Relaxed structures from a DFT study of NH2NH adsorbed on Ru(0001) precovered with 5.9 O per nm²

They can include metastable forms and reference structures, such as a clean host or a free molecule. Learned potentials proposed many of the starting structures, and made any amorphous part.

A slab (H3N2O6Ru64), relaxed in rev-vdW-DF2 with the first 32 atoms held:
75
Lattice="10.8425 0 0 -5.4212 9.3898 0 0 0 22.5" pbc="T T F"
Ru 0 1.565 6
Ru 2.711 1.565 6
Ru 5.421 1.565 6
Ru 8.132 1.565 6
Ru -1.355 3.912 6
Ru 1.355 3.912 6
Ru 4.066 3.912 6
Ru 6.777 3.912 6
Ru -2.711 6.26 6
Ru 0 6.26 6
Ru 2.711 6.26 6
Ru 5.421 6.26 6
Ru -4.066 8.607 6
Ru -1.355 8.607 6
Ru 1.355 8.607 6
Ru 4.066 8.607 6
Ru 1.355 0.783 8.138
Ru 4.066 0.783 8.138
Ru 6.777 0.783 8.138
Ru 9.487 0.783 8.138
Ru 0 3.13 8.138
Ru 2.711 3.13 8.138
Ru 5.421 3.13 8.138
Ru 8.132 3.13 8.138
Ru -1.355 5.477 8.138
Ru 1.355 5.477 8.138
Ru 4.066 5.477 8.138
Ru 6.777 5.477 8.138
Ru -2.711 7.825 8.138
Ru 0 7.825 8.138
Ru 2.711 7.825 8.138
Ru 5.421 7.825 8.138
Ru 2.711 6.252 10.25
Ru 2.715 1.533 10.274
Ru 8.135 1.542 10.256
Ru -0.006 1.557 10.252
Ru 5.436 1.551 10.252
Ru -1.349 3.937 10.297
Ru 1.343 3.937 10.285
Ru 4.081 3.93 10.276
Ru 6.768 3.931 10.285
Ru 0.007 6.235 10.258
Ru 5.425 6.234 10.286
Ru -2.7 6.253 10.255
Ru -4.065 8.627 10.27
Ru -1.36 8.627 10.286
Ru 1.365 8.627 10.301
Ru 4.057 8.631 10.283
Ru 2.705 3.146 12.32
Ru -2.744 7.845 12.337
Ru 5.41 7.841 12.3
Ru 6.787 0.733 12.447
Ru 9.467 0.744 12.445
Ru 0.012 3.181 12.352
Ru 5.411 3.223 12.368
Ru 8.137 3.174 12.363
Ru 1.319 5.441 12.445
Ru 4.155 5.443 12.386
Ru 6.697 5.43 12.394
Ru 0.009 7.855 12.367
Ru 2.74 7.873 12.367
Ru 1.422 0.737 12.455
Ru 4.006 0.73 12.452
Ru -1.335 5.426 12.451
O 0.028 1.631 13.599
O 5.392 1.647 13.587
O 8.127 1.647 13.64
O -2.808 6.278 13.588
O 2.807 6.274 13.573
O -0.002 6.364 13.665
N 2.715 1 14.052
N 2.713 2.407 14.395
H 2.722 0.397 14.884
H 1.865 2.645 14.928
H 3.564 2.647 14.923

A slab (H3N2O6Ru64), relaxed in rev-vdW-DF2 with the first 32 atoms held:
75
Lattice="10.8425 0 0 -5.4212 9.3898 0 0 0 22.5" pbc="T T F"
Ru 0 1.565 6
Ru 2.711 1.565 6
Ru 5.421 1.565 6
Ru 8.132 1.565 6
Ru -1.355 3.912 6
Ru 1.355 3.912 6
Ru 4.066 3.912 6
Ru 6.777 3.912 6
Ru -2.711 6.26 6
Ru 0 6.26 6
Ru 2.711 6.26 6
Ru 5.421 6.26 6
Ru -4.066 8.607 6
Ru -1.355 8.607 6
Ru 1.355 8.607 6
Ru 4.066 8.607 6
Ru 1.355 0.783 8.138
Ru 4.066 0.783 8.138
Ru 6.777 0.783 8.138
Ru 9.487 0.783 8.138
Ru 0 3.13 8.138
Ru 2.711 3.13 8.138
Ru 5.421 3.13 8.138
Ru 8.132 3.13 8.138
Ru -1.355 5.477 8.138
Ru 1.355 5.477 8.138
Ru 4.066 5.477 8.138
Ru 6.777 5.477 8.138
Ru -2.711 7.825 8.138
Ru 0 7.825 8.138
Ru 2.711 7.825 8.138
Ru 5.421 7.825 8.138
Ru -0.016 1.589 10.286
Ru 2.734 1.587 10.263
Ru 5.404 1.561 10.282
Ru 8.147 1.587 10.302
Ru -1.36 3.895 10.253
Ru 1.358 3.914 10.254
Ru 4.061 3.9 10.28
Ru 6.783 3.898 10.252
Ru -2.731 6.267 10.284
Ru 0.017 6.278 10.302
Ru 2.699 6.284 10.28
Ru 5.436 6.279 10.278
Ru -4.065 8.587 10.283
Ru -1.34 8.591 10.251
Ru 1.36 8.588 10.252
Ru 4.064 8.603 10.251
Ru 1.347 0.805 12.32
Ru 5.401 3.113 12.347
Ru 4.053 5.509 12.295
Ru 6.783 0.826 12.366
Ru 9.514 0.833 12.37
Ru 4.04 0.865 12.432
Ru -0.053 3.111 12.422
Ru 2.794 3.114 12.448
Ru -1.356 5.522 12.364
Ru 1.382 5.527 12.371
Ru 6.739 5.57 12.39
Ru -2.788 7.764 12.372
Ru 0.028 7.772 12.442
Ru 2.673 7.786 12.447
Ru 5.507 7.788 12.386
Ru 8.139 3.081 12.452
O 1.374 3.967 13.593
O 6.682 3.963 13.592
O -1.444 8.556 13.58
O 4.163 8.626 13.575
O -1.375 4.015 13.653
O 1.354 8.72 13.661
N 3.2 1.852 14.054
N 1.976 1.161 14.397
H 2.183 0.301 14.923
H 1.349 1.779 14.932
H 3.733 2.135 14.887

A slab (H3N2O6Ru64), relaxed in rev-vdW-DF2 with the first 32 atoms held:
75
Lattice="10.8425 0 0 -5.4212 9.3898 0 0 0 22.5" pbc="T T F"
Ru 0 1.565 6
Ru 2.711 1.565 6
Ru 5.421 1.565 6
Ru 8.132 1.565 6
Ru -1.355 3.912 6
Ru 1.355 3.912 6
Ru 4.066 3.912 6
Ru 6.777 3.912 6
Ru -2.711 6.26 6
Ru 0 6.26 6
Ru 2.711 6.26 6
Ru 5.421 6.26 6
Ru -4.066 8.607 6
Ru -1.355 8.607 6
Ru 1.355 8.607 6
Ru 4.066 8.607 6
Ru 1.355 0.783 8.138
Ru 4.066 0.783 8.138
Ru 6.777 0.783 8.138
Ru 9.487 0.783 8.138
Ru 0 3.13 8.138
Ru 2.711 3.13 8.138
Ru 5.421 3.13 8.138
Ru 8.132 3.13 8.138
Ru -1.355 5.477 8.138
Ru 1.355 5.477 8.138
Ru 4.066 5.477 8.138
Ru 6.777 5.477 8.138
Ru -2.711 7.825 8.138
Ru 0 7.825 8.138
Ru 2.711 7.825 8.138
Ru 5.421 7.825 8.138
Ru -0.006 1.555 10.249
Ru 5.437 1.556 10.247
Ru 2.715 1.536 10.276
Ru 8.136 1.534 10.259
Ru -1.352 3.924 10.283
Ru 1.344 3.939 10.287
Ru 4.074 3.938 10.288
Ru 6.773 3.928 10.283
Ru -2.708 6.237 10.29
Ru 0.013 6.248 10.252
Ru 2.714 6.244 10.254
Ru 5.421 6.247 10.253
Ru -4.081 8.626 10.274
Ru -1.342 8.625 10.273
Ru 1.342 8.629 10.304
Ru 4.076 8.629 10.303
Ru 0.015 3.171 12.345
Ru 2.709 3.152 12.33
Ru 5.404 3.169 12.344
Ru -2.712 7.84 12.285
Ru 6.772 0.731 12.449
Ru 9.496 0.732 12.448
Ru 8.132 3.215 12.384
Ru -1.431 5.427 12.395
Ru 1.356 5.437 12.435
Ru 4.069 5.439 12.433
Ru 6.861 5.424 12.399
Ru -0.024 7.856 12.365
Ru 2.708 7.868 12.372
Ru 5.442 7.857 12.367
Ru 1.406 0.739 12.458
Ru 4.02 0.742 12.454
O 0.027 1.641 13.62
O 5.401 1.637 13.617
O 8.136 1.642 13.612
O -0.096 6.284 13.589
O 2.715 6.333 13.637
O 5.527 6.283 13.587
N 2.716 0.996 14.043
N 2.714 2.4 14.395
H 2.724 0.391 14.873
H 1.865 2.632 14.93
H 3.565 2.637 14.925
